Relaxed structures from a DFT study of the reaction Si-C + H2O → Si-OH + H-C of one molecule with one Si-C bond in hydrogenated amorphous silicon carbonitride (SiCN:H) with 21% H (modelled as Si46N32C26H28)

They can include metastable forms, forms that only their symmetry keeps from distorting, and reference structures, such as a clean host or a free molecule. Many lattices were held, and may come from another functional. Learned potentials proposed many of the starting structures, and made any amorphous part.

A cell of the film after the reaction (26 C, 30 H, 32 N, 1 O and 46 Si atoms), relaxed in r2SCAN+rVV10:
135
Lattice="11.2932 -0.0652 0.0186 -0.0687 11.1147 0.2766 0.0202 0.2723 11.0325" pbc="T T T"
N 8.883 1.599 0.255
C 5.508 1.399 0.387
Si 1.515 2.708 0.458
N 8.33 5.785 0.493
N 2.696 10.929 0.529
Si 6.987 9.124 0.632
C 5.292 9.791 0.716
C 4.661 4.432 0.824
Si 3.045 5.38 0.848
H 10.839 7.237 0.76
Si 9.998 2.897 0.86
N 11.102 10.847 0.908
N 0.02 6.441 1.013
Si 4.404 8.182 1.129
C 6.067 7.307 1.413
H 9.214 8.998 1.386
C 8.532 9.866 1.367
C 2.864 2.212 1.546
N 0.173 2.3 1.508
Si 4.614 2.685 1.464
Si 5.745 0.113 1.75
Si 2.812 0.427 1.912
Si 5.751 5.316 1.932
Si 0.04 0.653 2.174
Si 8.486 5.363 2.209
H 10.815 4.38 2.344
C 9.793 4.005 2.417
N 7.113 4.347 2.392
H 2.532 2.718 2.462
Si 0.754 6.644 2.517
H 1.798 8.599 2.623
N 7.049 0.499 2.651
C 2.341 5.668 2.71
N 3.583 8.262 2.691
O 0.898 8.246 2.8
N 1.468 0.091 2.927
N 8.105 6.87 3.133
Si 8.387 10.777 3.057
C 4.214 11.088 3.111
C 5.08 2.714 3.288
Si 6.348 7.315 3.287
C 9.947 0.733 3.366
C 5.114 5.92 3.492
H 11.044 6.132 3.495
Si 9.849 2.618 3.734
Si 6.872 3.17 3.67
Si 3.562 6.795 3.652
H 1.794 3.147 3.845
Si 4.141 9.441 3.825
N 5.786 8.813 4.101
Si 4.563 1.161 4.246
Si 2.154 4.525 4.209
Si 4.828 4.269 4.327
H 10.855 8.337 4.338
N 8.264 2.551 4.355
Si 8.579 7.714 4.561
C 8.403 9.675 4.647
Si 1.775 10.962 4.908
C 10.268 7.699 5.002
N 6.283 4.009 5.059
N 2.898 9.603 5.066
N 0.951 5.118 5.188
Si 6.657 9.854 5.244
C 2.956 1.209 5.265
H 2.485 2.184 5.342
C 5.835 0.352 5.373
N 10.554 2.935 5.42
N 3.508 4.434 5.373
N 3.581 7.078 5.435
Si 9.659 10.973 5.371
H 6.663 1.045 5.556
Si 0.048 6.513 5.659
N 7.521 6.819 5.66
H 10.149 8.279 5.93
Si 8.891 2.63 5.968
Si 6.977 5.163 6.005
C 0.179 10.916 5.963
H 0.281 0.842 6.064
H 6.948 7.459 6.213
H 3.22 0.927 6.297
Si 2.751 8.36 6.259
H 5.362 0.185 6.353
N 8.905 0.866 6.43
Si 0.305 4.04 6.389
N 8.254 4.15 6.535
Si 3.925 5.752 6.547
C 1.086 7.751 6.565
H 6.586 9.178 6.582
H 0.401 8.544 6.853
H 0.329 10.318 6.87
N 5.658 5.604 7.107
C 10.796 5.455 7.174
Si 9.293 4.696 7.738
N 1.247 3.513 7.92
Si 0.955 6.467 7.851
H 6.81 7.781 8.032
C 2.776 5.912 8.068
C 3.327 8.777 8.059
Si 8.895 1.054 8.159
H 4.422 8.843 8.182
C 9.687 2.773 8.306
Si 6.645 6.359 8.338
H 2.953 9.789 8.279
H 4.662 3.323 8.356
H 6.523 0.901 8.625
N 8.267 5.676 8.713
Si 2.596 4.323 8.95
H 4.339 0.321 9.13
N 7.386 1.201 9.073
Si 0.034 3.054 9.11
H 9.066 2.91 9.195
N 4.266 3.72 9.212
H 10.482 10.614 9.244
Si 2.685 7.459 9.306
C 0.797 7.154 9.497
N 9.622 11.072 9.541
H 0.115 8.006 9.6
H 8.205 8.781 9.633
H 1.065 10.573 9.62
N 5.977 6.164 9.887
N 1.088 2.027 10.077
Si 5.495 4.504 10.222
Si 8.513 4.905 10.25
N 7.11 3.781 10.336
N 7.482 8.514 10.289
C 10.37 4.306 10.4
Si 1.226 0.353 10.523
H 4.452 6.95 10.528
Si 4.436 0.304 10.615
Si 7.226 2.084 10.594
Si 0.351 5.746 10.667
C 1.88 4.676 10.77
Si 9.582 0.228 11.016
Si 7.046 7.028 10.973
C 3.505 7.314 10.988

A cell of the film with the gas or its products, at a minimum along the reaction's path (26 C, 30 H, 32 N, 1 O and 46 Si atoms), relaxed in r2SCAN+rVV10:
135
Lattice="10.6766 -0.1583 -0.1676 -0.1569 11.6929 0.0446 -0.16 0.0459 11.3852" pbc="T T T"
Si 6.552 5.189 0.19
H 1.882 7.643 0.207
Si 3.749 9.567 0.184
C 6.709 11.182 0.193
H 2.183 1.529 0.29
C 3.671 11.361 0.291
H 7.469 0.369 0.447
H 1.228 4.796 0.406
Si 4.705 3.011 0.502
N 5.628 6.69 0.472
H 1.424 11.097 0.783
H 10.522 7.002 1.264
C 9.475 7.331 1.283
H 6.977 3.138 1.412
C 6.151 3.863 1.386
N 4.904 9.113 1.538
Si 9.356 9.146 1.45
H 9.844 0.634 1.7
N 3.86 2.123 1.737
Si 6.171 10.334 1.803
Si 3.962 0.401 2.005
H 8.941 6.685 1.977
Si 4.987 7.427 1.951
H 2.624 8.153 1.978
Si 1.039 11.182 2.187
H 2.545 6.451 2.298
H 0.521 1.86 2.388
H 5.903 4.138 2.414
C 7.764 9.549 2.393
C 0.061 0.873 2.499
C 3.121 7.354 2.537
N 0.089 9.755 2.464
H 6.27 0.858 2.624
H 3.752 2.667 2.593
H 6.916 6.099 2.706
H 3.739 5.017 2.946
C 5.654 0.001 2.958
H 8.082 10.374 3.067
N 2.532 11.508 3.12
C 6.273 6.788 3.268
Si 7.399 8.298 3.722
H 1.303 4.519 3.768
Si 10.408 9.011 3.862
N 3.831 4.985 3.959
Si 10.338 0.426 4.092
H 8.578 1.938 4.084
N 9.075 7.913 4.266
H 0.983 8.47 4.258
N 8.76 0.993 4.416
Si 2.912 7.785 4.374
H 4.254 3.699 4.516
H 6.435 1.831 4.744
Si 5.207 5.954 4.656
N 10.029 10.439 4.699
Si 2.222 5.067 4.807
Si 2.962 11.245 4.808
N 6.48 9.165 4.915
Si 5.955 0.46 4.964
N 4.359 7.289 5.147
C 3.297 9.468 5.107
N 0.773 1.615 5.226
N 1.782 6.704 5.209
H 4.34 2.134 5.261
H 0.329 2.532 5.294
O 4.651 3.086 5.267
H 7.559 6.559 5.595
Si 4.923 8.787 5.602
N 4.315 0.529 5.692
Si 8.796 7.301 5.874
N 1.761 11.211 6.008
Si 8.699 0.841 6.143
H 2.048 3.067 6.093
H 8.511 3.199 6.223
C 2.379 4.08 6.325
C 5.515 5.331 6.396
Si 9.997 9.884 6.375
H 6.464 4.787 6.538
Si 7.031 9.704 6.494
C 6.972 11.585 6.498
Si 0.877 7.144 6.623
N 0.661 8.87 6.635
Si 2.177 9.684 6.595
Si 1.057 0.747 6.704
N 8.963 2.451 6.749
N 9.974 6.306 6.655
Si 4.276 3.938 6.885
C 10.088 -0.11 7.006
C 8.573 8.846 6.951
H 7.7 6.019 7.305
C 5.561 8.855 7.351
Si 4.159 1.015 7.555
N 4.969 2.507 7.718
Si 5.573 6.884 7.705
Si 2.066 4.766 8.03
C 2.212 1.03 8.213
C 7.338 6.529 8.195
Si 6.986 0.344 8.307
C 1.469 6.512 8.271
C 2.803 9.576 8.339
N 3.669 4.556 8.384
Si 10.256 6.005 8.418
Si 8.957 2.727 8.468
Si 8.255 8.048 8.626
Si 4.618 9.818 8.624
Si 9.867 -0.076 8.792
N 9.123 4.46 8.766
C 5.054 11.615 8.789
N 7.38 1.99 8.891
N 10.15 1.611 9.13
C 4.426 6.925 9.246
Si 2.627 7.782 9.205
Si 1.967 11.055 9.159
N 8.098 11.083 9.16
Si 5.851 2.718 9.274
N 1.269 3.887 9.279
Si 1.164 2.172 9.417
Si 7.649 5.17 9.37
C 9.813 7.487 9.541
N 0.341 10.698 9.549
Si 4.381 5.135 9.746
C 6.059 4.424 9.856
C 7.3 8.4 10.243
N 4.714 9.331 10.301
Si 0.076 9.198 10.436
Si 5.548 7.841 10.456
Si 5.139 0.238 10.649
Si 7.768 10.164 10.598
N 5.114 1.973 10.665
Si 1.898 3.946 10.944
C 1.931 8.535 10.919
N 7.951 5.655 11.002
Si 8.621 7.208 10.989
N 1.617 2.261 11.06
N 3.574 4.354 11.142
N 9.399 9.802 11.248

A cell of the film with the gas or its products, at a minimum along the reaction's path (26 C, 30 H, 32 N, 1 O and 46 Si atoms), relaxed in r2SCAN+rVV10:
135
Lattice="10.6766 -0.1583 -0.1676 -0.1569 11.6929 0.0446 -0.16 0.0459 11.3852" pbc="T T T"
Si 6.519 5.202 0.114
H 1.93 7.635 0.192
Si 3.795 9.546 0.177
C 6.767 11.161 0.182
H 2.217 1.547 0.277
C 3.728 11.346 0.26
H 7.52 0.354 0.429
Si 4.731 3.007 0.435
H 1.335 4.812 0.404
N 5.617 6.692 0.437
H 1.486 11.076 0.767
H 10.533 6.963 1.24
C 6.115 3.907 1.334
C 9.491 7.308 1.261
Si 9.393 9.125 1.435
H 6.943 3.202 1.482
N 4.944 9.114 1.533
H 9.878 0.566 1.625
N 3.866 2.127 1.663
Si 6.215 10.33 1.799
Si 5.01 7.417 1.947
Si 4.004 0.411 1.974
H 8.948 6.674 1.959
H 2.641 8.126 1.999
Si 1.086 11.162 2.168
H 0.511 1.836 2.327
H 5.772 4.272 2.305
C 0.074 0.838 2.446
H 2.661 6.401 2.358
C 7.8 9.53 2.381
N 0.13 9.735 2.443
H 3.666 2.689 2.49
H 6.327 0.888 2.583
C 3.176 7.346 2.553
H 6.916 6.075 2.71
C 5.707 0.043 2.938
H 8.125 10.342 3.066
N 2.586 11.503 3.095
C 6.278 6.77 3.272
H 1.289 4.627 3.624
Si 7.425 8.275 3.708
Si 10.438 9.019 3.847
H 3.952 4.053 3.925
Si 10.346 0.415 4.042
H 8.673 2.009 4.084
N 3.765 5.036 4.106
N 9.114 7.912 4.245
H 1.024 8.54 4.295
N 8.788 1.043 4.394
Si 2.984 7.771 4.386
Si 5.19 5.899 4.671
N 10.031 10.448 4.672
H 6.322 1.982 4.78
Si 2.117 5.108 4.772
Si 3.02 11.231 4.786
N 6.517 9.169 4.893
Si 5.98 0.539 4.953
N 0.828 1.56 5.131
H 0.484 2.516 5.11
C 3.361 9.457 5.093
N 1.79 6.763 5.189
N 4.399 7.248 5.242
H 4.025 2.085 5.522
H 7.581 6.634 5.587
Si 4.978 8.775 5.603
N 4.375 0.489 5.711
O 3.871 3.06 5.651
Si 8.831 7.348 5.864
N 1.809 11.2 5.972
Si 8.762 0.876 6.124
H 1.772 3.194 6.245
H 8.558 3.234 6.226
H 0.35 4.26 6.194
C 1.443 4.226 6.287
C 5.764 5.216 6.33
C 7.186 -0.061 6.426
H 6.805 4.872 6.352
Si 10.043 9.915 6.356
Si 7.078 9.739 6.458
Si 1.124 0.759 6.646
Si 0.905 7.188 6.617
N 0.7 8.906 6.646
Si 2.231 9.687 6.579
N 9.008 2.479 6.742
N 10 6.359 6.654
Si 4.656 3.803 6.885
C 8.617 8.889 6.937
C 10.153 -0.08 6.982
H 7.802 6.05 7.287
C 5.634 8.863 7.337
Si 4.247 0.983 7.567
Si 5.659 6.877 7.644
N 5.187 2.419 7.77
Si 1.991 4.803 7.947
N 3.639 4.522 8.033
C 2.297 1.039 8.176
C 7.414 6.549 8.167
Si 7.073 0.336 8.301
C 1.5 6.551 8.272
C 2.863 9.582 8.318
Si 10.284 6.048 8.41
Si 9.053 2.734 8.465
Si 8.301 8.08 8.611
Si 4.678 9.801 8.613
Si 9.941 -0.072 8.772
N 9.189 4.475 8.752
C 5.138 11.584 8.792
N 7.527 1.958 8.948
N 10.243 1.615 9.095
Si 2.035 11.06 9.146
N 8.177 11.062 9.142
C 4.46 6.868 9.15
Si 2.673 7.791 9.183
Si 6.012 2.669 9.319
N 1.34 3.899 9.254
Si 7.693 5.173 9.321
Si 1.247 2.178 9.379
Si 4.373 5.044 9.504
C 9.848 7.505 9.539
N 0.407 10.703 9.539
C 6.077 4.421 9.742
C 7.324 8.393 10.221
N 4.729 9.272 10.274
Si 5.571 7.796 10.411
Si 0.126 9.202 10.43
Si 5.21 0.21 10.641
Si 7.819 10.15 10.582
N 5.226 1.944 10.673
Si 1.942 3.95 10.901
N 3.631 4.295 10.937
C 1.981 8.531 10.909
N 1.657 2.266 11.032
N 7.939 5.648 10.961
Si 8.634 7.198 10.968
N 9.442 9.791 11.236

A cell of the film after the reaction (26 C, 30 H, 32 N, 1 O and 46 Si atoms), relaxed in r2SCAN+rVV10:
135
Lattice="10.6766 -0.1583 -0.1676 -0.1569 11.6929 0.0446 -0.16 0.0459 11.3852" pbc="T T T"
Si 6.52 5.21 0.129
H 1.914 7.645 0.2
Si 3.776 9.565 0.184
C 6.754 11.164 0.195
H 2.221 1.502 0.257
C 3.716 11.363 0.277
H 7.504 0.359 0.444
H 1.321 4.768 0.434
N 5.612 6.7 0.447
Si 4.735 3.007 0.463
H 1.476 11.064 0.784
H 10.525 6.97 1.245
C 6.135 3.907 1.347
C 9.483 7.314 1.27
H 6.966 3.197 1.446
Si 9.383 9.13 1.446
N 4.922 9.12 1.545
H 9.875 0.557 1.625
N 3.887 2.146 1.715
Si 6.199 10.338 1.812
Si 4.998 7.427 1.944
Si 4 0.417 1.993
H 8.941 6.676 1.967
H 2.636 8.132 2.014
Si 1.084 11.16 2.187
H 0.502 1.832 2.335
H 5.841 4.237 2.347
H 2.598 6.422 2.326
C 7.782 9.524 2.39
C 0.065 0.834 2.453
N 0.119 9.735 2.459
H 6.321 0.886 2.604
H 3.879 2.666 2.595
C 3.156 7.337 2.56
H 6.895 6.072 2.711
C 5.696 0.043 2.955
H 3.65 4.841 3.086
H 8.103 10.333 3.081
N 2.583 11.499 3.109
C 6.252 6.76 3.274
H 1.255 4.677 3.594
Si 7.406 8.274 3.72
Si 10.414 9.021 3.86
Si 10.327 0.418 4.048
H 8.652 2.015 4.091
N 3.731 4.958 4.094
N 9.092 7.908 4.255
H 0.996 8.538 4.315
N 8.773 1.051 4.402
Si 2.957 7.765 4.398
Si 5.178 5.899 4.672
N 10 10.45 4.681
H 6.29 1.985 4.795
Si 2.046 5.123 4.776
Si 3.023 11.233 4.805
H 3.883 3.557 4.88
N 6.492 9.158 4.903
Si 5.946 0.546 4.981
N 0.804 1.571 5.136
H 0.426 2.513 5.143
C 3.331 9.442 5.092
N 1.756 6.766 5.207
N 4.371 7.236 5.247
H 7.565 6.632 5.598
Si 4.95 8.771 5.613
O 3.92 3.036 5.726
N 4.391 0.385 5.759
Si 8.812 7.35 5.877
N 1.782 11.197 5.961
Si 8.749 0.882 6.133
H 1.804 3.187 6.237
H 8.522 3.234 6.248
H 0.357 4.224 6.228
C 1.455 4.213 6.294
H 6.78 4.891 6.337
C 5.738 5.236 6.338
C 7.18 -0.054 6.439
Si 10.02 9.924 6.366
Si 7.056 9.746 6.465
Si 1.114 0.762 6.643
Si 0.88 7.2 6.641
Si 2.21 9.692 6.58
N 9.982 6.359 6.668
N 0.677 8.913 6.663
N 8.998 2.488 6.753
Si 4.666 3.817 6.938
C 8.596 8.892 6.946
C 10.142 -0.072 6.989
H 7.784 6.051 7.299
C 5.612 8.866 7.344
Si 4.249 0.994 7.507
Si 5.646 6.891 7.662
N 5.182 2.428 7.8
Si 1.993 4.808 7.965
N 3.638 4.535 8.077
C 2.289 1.046 8.161
C 7.399 6.551 8.18
Si 7.06 0.341 8.311
C 1.488 6.553 8.284
C 2.849 9.588 8.32
Si 10.269 6.049 8.426
Si 9.044 2.737 8.478
Si 8.286 8.086 8.62
Si 4.664 9.82 8.617
Si 9.932 -0.062 8.779
N 9.181 4.481 8.767
C 5.125 11.6 8.797
N 7.521 1.964 8.965
N 10.24 1.623 9.105
Si 2.021 11.071 9.127
C 4.45 6.879 9.17
Si 2.662 7.802 9.194
N 8.169 11.071 9.155
Si 6.004 2.669 9.341
N 1.338 3.9 9.269
Si 7.684 5.178 9.335
Si 1.25 2.174 9.373
Si 4.368 5.058 9.543
C 9.837 7.515 9.547
N 0.399 10.713 9.545
C 6.07 4.425 9.766
C 7.313 8.404 10.231
N 4.712 9.287 10.283
Si 5.559 7.813 10.421
Si 0.116 9.214 10.438
Si 5.196 0.217 10.648
Si 7.81 10.161 10.593
N 5.222 1.95 10.698
Si 1.943 3.93 10.917
C 1.967 8.541 10.919
N 1.682 2.244 11.022
N 3.627 4.306 10.979
N 7.936 5.659 10.973
Si 8.626 7.211 10.976
N 9.433 9.797 11.248

A cell of the film with the gas or its products, at a minimum along the reaction's path (26 C, 30 H, 32 N, 1 O and 46 Si atoms), relaxed in r2SCAN+rVV10:
135
Lattice="10.6766 -0.1583 -0.1676 -0.1569 11.6929 0.0446 -0.16 0.0459 11.3852" pbc="T T T"
N 9.583 9.766 -0.094
Si 6.6 5.181 0.248
Si 3.767 9.571 0.248
C 6.725 11.186 0.248
H 2.236 1.451 0.288
H 1.883 7.652 0.258
C 3.703 11.365 0.381
H 7.48 0.377 0.504
H 1.23 4.716 0.484
N 5.661 6.679 0.516
Si 4.736 3.006 0.572
H 1.451 11.097 0.845
H 10.546 7.001 1.307
C 9.5 7.333 1.321
H 7.034 3.123 1.427
C 6.204 3.845 1.43
Si 9.379 9.147 1.494
N 4.925 9.093 1.599
H 9.854 0.59 1.722
N 3.905 2.139 1.827
Si 6.184 10.335 1.87
H 8.957 6.682 2.006
Si 5.021 7.396 2.011
H 2.639 8.042 2.025
Si 3.989 0.414 2.08
Si 1.06 11.173 2.248
H 0.477 1.853 2.425
H 2.649 6.334 2.363
C 7.782 9.535 2.443
C 0.053 0.85 2.542
H 5.985 4.1 2.469
N 0.12 9.736 2.508
C 3.173 7.271 2.59
H 6.294 0.87 2.678
H 3.954 2.659 2.709
H 6.962 6.068 2.756
C 5.672 0.025 3.032
H 3.883 4.826 3.051
H 8.097 10.347 3.133
N 2.548 11.513 3.19
C 6.31 6.745 3.325
H 1.465 4.36 3.846
Si 7.416 8.268 3.765
Si 10.427 8.974 3.9
Si 10.276 0.406 4.123
H 8.61 1.966 4.137
N 3.965 4.849 4.065
O 9.528 3.873 4.305
H 9.835 4.79 4.267
N 9.092 7.871 4.306
H 0.989 8.399 4.283
Si 2.958 7.694 4.426
N 8.712 0.998 4.451
H 10.304 3.344 4.579
H 1.53 1.851 4.674
Si 5.261 5.859 4.722
N 10.01 10.405 4.721
H 6.261 2.004 4.848
Si 2.383 4.951 4.859
Si 2.992 11.195 4.866
Si 5.895 0.573 5.027
N 6.492 9.134 4.954
C 3.313 9.4 5.144
N 0.707 1.62 5.236
N 1.825 6.595 5.243
N 4.407 7.211 5.218
Si 4.946 8.733 5.646
H 7.558 6.561 5.657
N 4.287 0.511 5.76
Si 8.8 7.298 5.925
N 1.771 11.161 6.046
H 8.909 3.227 6.136
Si 8.671 0.868 6.174
H 2.118 3.001 6.23
C 2.516 3.997 6.411
Si 10.006 9.871 6.397
C 7.106 -0.075 6.491
C 5.583 5.25 6.475
Si 7.03 9.722 6.518
H 6.538 4.729 6.641
Si 0.896 7.095 6.637
N 0.671 8.827 6.648
Si 2.189 9.634 6.626
Si 1.062 0.725 6.701
N 9.981 6.29 6.69
N 8.896 2.456 6.804
C 10.089 -0.103 7.003
C 8.578 8.855 6.99
Si 4.313 3.99 7.107
H 7.722 6.023 7.359
C 5.576 8.85 7.397
Si 4.155 1.014 7.548
N 4.995 2.507 7.724
Si 5.601 6.879 7.772
Si 2.077 4.742 8.11
C 2.215 1.023 8.219
C 7.365 6.533 8.25
C 1.479 6.487 8.304
Si 6.985 0.34 8.353
C 2.812 9.549 8.373
Si 8.959 2.729 8.499
N 3.668 4.578 8.535
Si 10.263 6.004 8.456
Si 8.269 8.063 8.669
Si 4.627 9.82 8.668
Si 9.873 -0.074 8.801
N 9.147 4.461 8.813
C 5.047 11.623 8.831
N 7.394 1.975 8.958
Si 1.964 11.039 9.143
N 10.157 1.603 9.169
N 8.108 11.074 9.186
Si 5.877 2.714 9.327
N 1.281 3.861 9.343
C 4.448 6.934 9.309
Si 2.639 7.775 9.253
Si 7.674 5.171 9.419
Si 1.172 2.146 9.453
C 9.832 7.495 9.575
N 0.344 10.689 9.555
C 6.083 4.424 9.907
Si 4.409 5.165 9.879
C 7.323 8.409 10.293
N 4.728 9.344 10.353
Si 5.573 7.857 10.515
Si 0.091 9.204 10.473
Si 7.789 10.177 10.644
Si 5.145 0.237 10.7
N 5.109 1.978 10.702
Si 1.923 3.899 11.014
N 7.987 5.658 11.047
Si 8.647 7.214 11.028
C 1.942 8.537 10.964
N 1.669 2.208 11.087
N 3.59 4.354 11.238

A cell of the film with the gas or its products, at a minimum along the reaction's path (26 C, 30 H, 32 N, 1 O and 46 Si atoms), relaxed in r2SCAN+rVV10:
135
Lattice="10.6766 -0.1583 -0.1676 -0.1569 11.6929 0.0446 -0.16 0.0459 11.3852" pbc="T T T"
Si 6.626 5.177 0.226
H 1.901 7.652 0.239
Si 3.788 9.567 0.225
C 6.745 11.183 0.226
H 2.262 1.443 0.265
C 3.721 11.362 0.353
H 7.499 0.373 0.485
Si 4.77 3 0.548
H 1.259 4.709 0.472
N 5.685 6.675 0.492
H 1.464 11.106 0.825
C 9.521 7.334 1.299
H 7.068 3.119 1.389
C 6.236 3.837 1.403
H -0.11 7.159 1.455
Si 9.399 9.148 1.472
N 4.945 9.088 1.574
H 9.891 0.629 1.722
N 3.935 2.132 1.801
Si 6.204 10.329 1.848
H 8.975 6.686 1.983
Si 5.043 7.391 1.989
H 2.659 8.033 2.003
Si 4.01 0.408 2.057
Si 1.081 11.175 2.231
H 2.675 6.323 2.341
H 0.542 1.857 2.429
H 6.041 4.082 2.449
C 7.802 9.533 2.421
C 0.094 0.864 2.54
N 0.137 9.741 2.486
C 3.195 7.262 2.566
H 6.314 0.864 2.658
H 3.994 2.651 2.683
H 6.98 6.063 2.731
C 5.691 0.018 3.009
H 3.907 4.8 3.036
H 8.116 10.346 3.11
N 2.572 11.503 3.168
C 6.331 6.742 3.299
Si 7.435 8.265 3.74
H 1.455 4.351 3.841
Si 10.449 8.969 3.877
Si 10.304 0.408 4.117
H 8.585 1.938 4.112
N 3.98 4.839 4.051
H 8.66 4.683 4.306
N 9.109 7.872 4.284
H 1.004 8.382 4.254
N 8.727 0.971 4.424
O 7.974 4.003 4.384
Si 2.989 7.681 4.403
H 1.451 2.011 4.706
Si 5.295 5.841 4.697
N 10.043 10.401 4.702
H 6.273 1.992 4.824
Si 2.392 4.941 4.838
Si 3.011 11.185 4.844
N 6.514 9.136 4.931
Si 5.907 0.565 4.999
C 3.334 9.389 5.121
N 1.857 6.59 5.228
N 4.442 7.203 5.184
N 0.699 1.615 5.269
H 8.078 3.648 5.294
H 7.571 6.572 5.64
Si 4.969 8.725 5.619
N 4.305 0.5 5.739
Si 8.821 7.298 5.902
N 1.796 11.146 6.031
Si 8.679 0.837 6.147
H 9.715 2.831 6.234
H 2.154 2.988 6.233
C 2.531 3.995 6.396
Si 10.034 9.861 6.375
C 7.119 -0.081 6.471
C 5.594 5.256 6.465
Si 7.052 9.713 6.495
H 6.546 4.735 6.639
Si 0.918 7.085 6.61
N 0.694 8.815 6.627
Si 2.215 9.619 6.606
Si 1.094 0.704 6.694
N 8.883 2.488 6.733
N 9.999 6.28 6.663
C 10.111 -0.115 6.981
C 8.601 8.853 6.969
Si 4.327 3.994 7.086
H 7.742 6.022 7.335
C 5.597 8.845 7.373
Si 4.174 1.009 7.523
N 5.007 2.505 7.696
Si 5.619 6.873 7.751
Si 2.099 4.741 8.095
C 2.24 1.015 8.205
C 7.386 6.531 8.227
Si 7.004 0.333 8.324
C 1.497 6.483 8.283
Si 10.284 6.004 8.433
C 2.834 9.542 8.354
Si 8.974 2.731 8.461
N 3.688 4.573 8.52
Si 8.29 8.06 8.647
Si 4.649 9.814 8.644
Si 9.895 -0.074 8.777
N 9.174 4.457 8.791
C 5.069 11.619 8.806
N 7.414 1.986 8.878
N 10.183 1.611 9.125
Si 1.99 11.033 9.133
Si 2.659 7.771 9.233
N 8.129 11.083 9.17
Si 5.895 2.715 9.289
N 1.305 3.858 9.329
C 4.468 6.931 9.29
Si 1.199 2.144 9.433
Si 7.699 5.169 9.394
N 0.366 10.692 9.537
C 9.853 7.495 9.552
C 6.108 4.42 9.88
Si 4.434 5.163 9.86
C 7.344 8.408 10.269
N 4.751 9.342 10.331
Si 5.594 7.854 10.493
Si 0.111 9.204 10.451
Si 7.809 10.175 10.623
Si 5.167 0.233 10.675
N 5.145 1.974 10.671
C 1.962 8.534 10.943
Si 1.95 3.893 10.998
N 8.011 5.655 11.022
Si 8.668 7.214 11.005
N 1.688 2.201 11.069
N 3.618 4.345 11.218
N 9.443 9.812 11.269

A cell of the film after the reaction (26 C, 30 H, 32 N, 1 O and 46 Si atoms), relaxed in r2SCAN+rVV10:
135
Lattice="10.6766 -0.1583 -0.1676 -0.1569 11.6929 0.0446 -0.16 0.0459 11.3852" pbc="T T T"
N 9.497 9.783 -0.108
Si 6.434 5.219 0.136
H 2.294 1.264 0.173
Si 3.691 9.595 0.225
C 6.662 11.197 0.216
H 1.8 7.694 0.269
C 3.646 11.389 0.346
H 7.416 0.394 0.451
Si 4.734 2.998 0.504
N 5.524 6.704 0.469
H 1.399 11.074 0.827
H 1.37 4.453 0.92
H 10.414 6.979 1.236
H 7.041 3.209 1.327
C 6.168 3.876 1.338
C 9.376 7.336 1.278
Si 9.314 9.156 1.476
N 4.866 9.138 1.566
H 9.813 0.594 1.703
N 3.884 2.169 1.778
Si 6.13 10.365 1.841
H 8.843 6.7 1.98
Si 4.949 7.451 1.975
Si 3.938 0.439 2.056
H 2.583 8.181 2.08
Si 1.012 11.161 2.229
H 2.529 6.451 2.284
H 0.465 1.83 2.395
H 5.937 4.142 2.372
C 7.734 9.586 2.42
C 0.012 0.842 2.526
N 0.078 9.711 2.479
H 3.968 2.718 2.64
C 3.092 7.347 2.577
H 6.246 0.897 2.656
H 6.925 6.152 2.663
H 3.935 5.134 2.815
C 5.621 0.052 3.004
H 8.051 10.409 3.096
N 2.503 11.517 3.167
C 6.282 6.816 3.256
H 1.419 4.421 3.709
Si 7.368 8.322 3.729
N 3.998 4.996 3.818
Si 10.394 8.953 3.876
Si 10.239 0.402 4.109
H 8.519 1.91 4.106
H 0.92 8.289 4.234
N 9.031 7.897 4.271
N 8.646 0.945 4.417
Si 2.912 7.663 4.436
Si 5.259 5.909 4.632
H 1.314 2.105 4.721
Si 2.451 4.872 4.679
N 10.007 10.397 4.695
H 6.187 2.007 4.837
H 3.537 2.802 4.932
N 6.433 9.181 4.92
Si 2.926 11.193 4.853
Si 5.841 0.566 5.004
C 3.229 9.39 5.132
N 4.403 7.239 5.177
N 0.6 1.616 5.252
N 1.867 6.479 5.305
H 7.507 6.577 5.606
Si 4.888 8.772 5.609
C 3.082 3.448 5.689
N 4.253 0.464 5.752
Si 8.746 7.315 5.879
Si 8.607 0.852 6.15
N 1.724 11.181 6.057
H 2.328 2.897 6.237
H 9.539 2.886 6.173
C 5.566 5.251 6.396
Si 9.966 9.872 6.371
C 7.048 -0.065 6.474
Si 6.973 9.739 6.489
H 6.545 4.772 6.551
Si 0.87 7.068 6.634
N 0.627 8.805 6.6
Si 2.126 9.643 6.615
Si 1.012 0.754 6.698
N 8.778 2.487 6.727
H 0.066 4.697 6.748
N 9.919 6.303 6.659
Si 4.332 3.929 6.948
C 8.52 8.869 6.95
C 10.038 -0.103 6.984
O 0.836 4.165 7.04
H 7.644 6.083 7.29
C 5.508 8.872 7.363
Si 4.105 1.016 7.531
N 4.97 2.498 7.715
Si 5.514 6.888 7.69
C 2.157 1.077 8.22
N 3.373 4.515 8.229
C 7.282 6.574 8.188
Si 6.936 0.341 8.325
Si 1.728 4.792 8.3
Si 8.9 2.757 8.437
C 1.344 6.564 8.38
C 2.73 9.575 8.36
Si 10.126 6.099 8.459
Si 8.163 8.109 8.635
Si 4.55 9.829 8.635
Si 9.819 -0.042 8.78
N 9.056 4.497 8.761
C 4.997 11.621 8.81
N 7.365 1.985 8.892
N 10.107 1.649 9.13
Si 1.9 11.078 9.131
C 4.32 6.884 9.217
N 8.057 11.089 9.169
Si 5.845 2.703 9.268
Si 7.56 5.192 9.327
Si 2.54 7.814 9.257
Si 1.104 2.192 9.514
N 1.175 3.931 9.647
Si 4.217 5.062 9.63
C 9.713 7.556 9.566
N 0.283 10.729 9.557
C 5.941 4.444 9.758
C 7.198 8.432 10.251
N 4.609 9.313 10.307
Si 5.448 7.83 10.448
Si 0.007 9.241 10.466
Si 7.71 10.185 10.62
Si 5.096 0.238 10.668
N 5.117 1.968 10.659
N 7.832 5.681 10.958
Si 8.506 7.236 10.989
C 1.859 8.571 10.967
N 1.637 2.083 11.134
N 3.564 4.287 11.107
Si 1.911 3.78 11.212
